Relaxed structures: Fm-3m HoS(100) on Fm-3m Fe3Si(100)

1 cell of HoS(100) on 1 of Fe3Si(100), with [01-1] along [011]; the film is strained by +2.8% and +2.8% in the plane and −0.5% along its normal. The learned potential PET-MAD placed the film on the substrate, for up to three pairs of terminations. DFT then relaxed up to 6 Å on each side of the interface, with the rest of the substrate held and the rest of the film rigid, and the same atoms of each slab alone.

The interface (15 Fe, 5 Ho, 5 S and 5 Si atoms), relaxed in r2SCAN+rVV10:
30
Lattice="3.9658 0 0 0 3.9658 0 0 0 40.32" pbc="T T F"
Si 0 0 7.283
Fe 1.983 1.983 7.283
Fe 1.983 0 8.685
Fe 0 1.983 8.685
Fe 0 0 10.087
Si 1.983 1.983 10.087
Fe 1.983 0 11.489
Fe 0 1.983 11.489
Si 0 0 12.891
Fe 1.983 1.983 12.891
Fe 1.983 0 14.294
Fe 0 1.983 14.294
Fe 0 0 15.69
Si 1.983 1.984 15.673
Fe 1.983 0.002 17.083
Fe 3.965 1.983 17.083
Fe 1.983 1.985 18.428
Si 3.965 3.963 18.479
Fe 1.982 0.004 20.001
Fe 0.002 1.975 20.002
S 1.987 1.963 22.153
Ho 0.003 3.948 22.304
Ho 1.987 1.963 24.89
S 0.004 3.946 24.977
S 1.986 1.964 27.652
Ho 0.003 3.947 27.652
Ho 1.988 1.966 30.42
S 0.004 3.95 30.363
Ho 0.004 3.949 32.982
S 1.988 1.968 33.265

The strained slab of Fm-3m HoS(100) alone (5 Ho and 5 S atoms), relaxed in r2SCAN+rVV10:
10
Lattice="3.9658 0 0 0 3.9658 0 0 0 25.6" pbc="T T F"
S 1.988 1.984 7.247
Ho 0.005 0.001 7.57
S 0.006 0.001 10.136
Ho 1.988 1.984 10.06
Ho 0.006 0.001 12.799
S 1.989 1.983 12.799
S 0.007 0.003 15.51
Ho 1.991 1.985 15.567
Ho 0.007 0.003 18.129
S 1.99 1.987 18.412

The interface (15 Fe, 5 Ho, 5 S and 5 Si atoms), relaxed in r2SCAN+rVV10:
30
Lattice="3.9658 0 0 0 3.9658 0 0 0 40.32" pbc="T T F"
Fe 1.983 0 6.952
Fe 0 1.983 6.952
Fe 0 0 8.354
Si 1.983 1.983 8.354
Fe 1.983 0 9.756
Fe 0 1.983 9.756
Si 0 0 11.158
Fe 1.983 1.983 11.158
Fe 1.983 0 12.56
Fe 0 1.983 12.56
Fe 0 0 13.962
Si 1.983 1.983 13.962
Fe 1.983 0 15.351
Fe 0 1.983 15.351
Si 0 0.001 16.757
Fe 1.983 1.984 16.759
Fe 1.982 0.001 18.188
Fe 0 1.984 18.188
Si 1.983 1.984 19.454
Fe 0 0.001 19.655
S 3.963 0.011 22.223
Ho 1.98 1.995 22.288
Ho 0 0.011 24.985
S 1.983 1.994 24.988
S 0.002 0.011 27.691
Ho 1.985 1.994 27.691
S 1.986 1.997 30.402
Ho 0.004 0.013 30.459
Ho 1.986 1.996 33.02
S 0.003 0.015 33.304
